Relaxed structures: Sb(0001) on Sn-ended Ti2SnC(0001) (211 MAX structure)

The metal film is strained to fit the substrate, and the learned potential PET-MAD placed it. DFT then relaxed the substrate's upper half and the film's two nearest planes, with the rest of the film rigid.

The strained film alone (42 Sb atoms), relaxed in r2SCAN+rVV10:
42
Lattice="0 10.9331 0 -9.4684 5.4666 0 0 0 35.2898" pbc="T T F"
Sb -0.079 3.711 19.935
Sb -4.153 4.482 19.985
Sb -8.181 5.266 19.987
Sb -1.431 7.613 19.958
Sb -5.498 8.396 19.959
Sb -2.787 11.522 19.961
Sb -6.843 12.318 19.991
Sb -2.323 2.931 21.542
Sb -3.686 6.838 21.543
Sb -7.752 7.627 21.546
Sb -0.986 9.959 21.545
Sb -5.04 10.734 21.55
Sb -9.103 11.51 21.543
Sb -6.392 3.714 21.606
Sb -0.525 1.376 24.111
Sb -1.878 5.28 24.111
Sb -5.936 6.061 24.111
Sb -3.23 9.185 24.111
Sb -7.288 9.966 24.111
Sb -4.583 13.09 24.111
Sb -8.641 13.871 24.111
Sb -0.074 3.718 25.621
Sb -4.132 4.499 25.621
Sb -8.19 5.28 25.621
Sb -1.427 7.623 25.621
Sb -5.485 8.404 25.621
Sb -2.78 11.528 25.621
Sb -6.837 12.309 25.621
Sb -2.329 2.938 27.892
Sb -6.387 3.718 27.892
Sb -3.681 6.842 27.892
Sb -7.739 7.623 27.892
Sb -0.976 9.966 27.892
Sb -5.034 10.747 27.892
Sb -9.092 11.528 27.892
Sb -0.525 1.376 29.402
Sb -1.878 5.28 29.402
Sb -5.936 6.061 29.402
Sb -3.23 9.185 29.402
Sb -7.288 9.966 29.402
Sb -4.583 13.09 29.402
Sb -8.641 13.871 29.402

The substrate's slab alone (24 C, 24 Sn and 48 Ti atoms), relaxed in r2SCAN+rVV10:
96
Lattice="0 10.9331 0 -9.4684 5.4666 0 0 0 35.2898" pbc="T T F"
Ti -3.156 1.822 5.5
Ti 0 1.822 5.5
Ti -7.89 4.556 5.5
Ti -4.734 4.556 5.5
Ti -1.578 4.556 5.5
Ti -6.312 7.289 5.5
Ti -3.156 7.289 5.5
Ti 0 7.289 5.5
Ti -7.89 10.022 5.5
Ti -4.734 10.022 5.5
Ti -1.578 10.022 5.5
Ti -6.312 12.755 5.5
C 0 0 6.545
C -4.734 2.733 6.545
C -1.578 2.733 6.545
C -6.312 5.467 6.545
C -3.156 5.467 6.545
C 0 5.467 6.545
C -7.89 8.2 6.545
C -4.734 8.2 6.545
C -1.578 8.2 6.545
C -6.312 10.933 6.545
C -3.156 10.933 6.545
C -7.89 13.666 6.545
Ti -1.578 0.911 7.696
Ti -6.312 3.645 7.696
Ti -3.156 3.645 7.696
Ti 0 3.645 7.696
Ti -7.89 6.378 7.696
Ti -4.734 6.378 7.696
Ti -1.578 6.378 7.696
Ti -6.312 9.111 7.696
Ti -3.156 9.111 7.696
Ti 0 9.111 7.696
Ti -7.89 11.845 7.696
Ti -4.734 11.845 7.696
Sn -3.156 1.822 10.012
Sn 0 1.822 10.012
Sn -7.89 4.556 10.012
Sn -4.734 4.556 10.012
Sn -1.578 4.556 10.012
Sn -6.312 7.289 10.012
Sn -3.156 7.289 10.012
Sn 0 7.289 10.012
Sn -7.89 10.022 10.012
Sn -4.734 10.022 10.012
Sn -1.578 10.022 10.012
Sn -6.312 12.755 10.012
Ti -1.578 0.911 12.323
Ti -6.312 3.644 12.323
Ti -3.156 3.644 12.323
Ti 0 3.644 12.323
Ti -7.89 6.378 12.323
Ti -4.734 6.378 12.323
Ti -1.578 6.378 12.323
Ti -6.312 9.111 12.323
Ti -3.156 9.111 12.323
Ti 0 9.111 12.323
Ti -7.89 11.844 12.323
Ti -4.734 11.844 12.323
C 0 0 13.44
C -4.734 2.733 13.44
C -1.578 2.733 13.44
C -6.312 5.467 13.44
C -3.156 5.467 13.44
C 0 5.467 13.44
C -7.891 8.2 13.44
C -4.734 8.2 13.44
C -1.578 8.2 13.44
C -6.312 10.933 13.44
C -3.156 10.933 13.44
C -7.891 13.666 13.44
Ti -3.156 1.822 14.539
Ti 0 1.822 14.539
Ti -7.89 4.556 14.539
Ti -4.734 4.556 14.539
Ti -1.578 4.556 14.539
Ti -6.312 7.289 14.539
Ti -3.156 7.289 14.539
Ti 0 7.289 14.539
Ti -7.89 10.022 14.539
Ti -4.734 10.022 14.539
Ti -1.578 10.022 14.539
Ti -6.312 12.755 14.539
Sn -1.573 0.914 17.037
Sn -6.307 3.647 17.037
Sn -3.151 3.647 17.037
Sn -7.885 6.381 17.037
Sn -4.729 6.381 17.037
Sn -1.573 6.381 17.037
Sn -9.463 9.114 17.037
Sn -6.307 9.114 17.037
Sn -3.151 9.114 17.037
Sn -7.885 11.847 17.037
Sn -4.729 11.847 17.037
Sn -9.463 14.581 17.037

The strained film alone (42 Sb atoms), relaxed in r2SCAN+rVV10:
42
Lattice="0 10.9331 0 -9.4684 5.4666 0 0 0 35.2898" pbc="T T F"
Sb -0.078 3.728 18.768
Sb -4.136 4.509 18.768
Sb -8.194 5.29 18.768
Sb -1.431 7.633 18.768
Sb -5.489 8.414 18.768
Sb -2.784 11.538 18.768
Sb -6.842 12.319 18.768
Sb -2.333 2.947 20.357
Sb -6.391 3.728 20.357
Sb -3.685 6.852 20.357
Sb -7.743 7.633 20.357
Sb -0.98 9.976 20.357
Sb -5.038 10.757 20.357
Sb -9.096 11.538 20.357
Sb -0.527 1.386 23.116
Sb -1.879 5.291 23.116
Sb -5.937 6.072 23.116
Sb -3.232 9.196 23.116
Sb -7.29 9.977 23.116
Sb -4.584 13.1 23.116
Sb -8.642 13.881 23.116
Sb -0.076 3.729 24.626
Sb -4.134 4.51 24.626
Sb -8.191 5.291 24.626
Sb -1.428 7.634 24.626
Sb -5.486 8.415 24.626
Sb -2.781 11.538 24.626
Sb -6.839 12.319 24.626
Sb -2.33 2.948 26.897
Sb -6.388 3.729 26.897
Sb -3.683 6.853 26.897
Sb -7.741 7.634 26.897
Sb -0.977 9.977 26.897
Sb -5.035 10.758 26.897
Sb -9.093 11.538 26.897
Sb -0.527 1.386 28.407
Sb -1.879 5.291 28.407
Sb -5.937 6.072 28.407
Sb -3.232 9.196 28.407
Sb -7.29 9.977 28.407
Sb -4.584 13.1 28.407
Sb -8.642 13.881 28.407
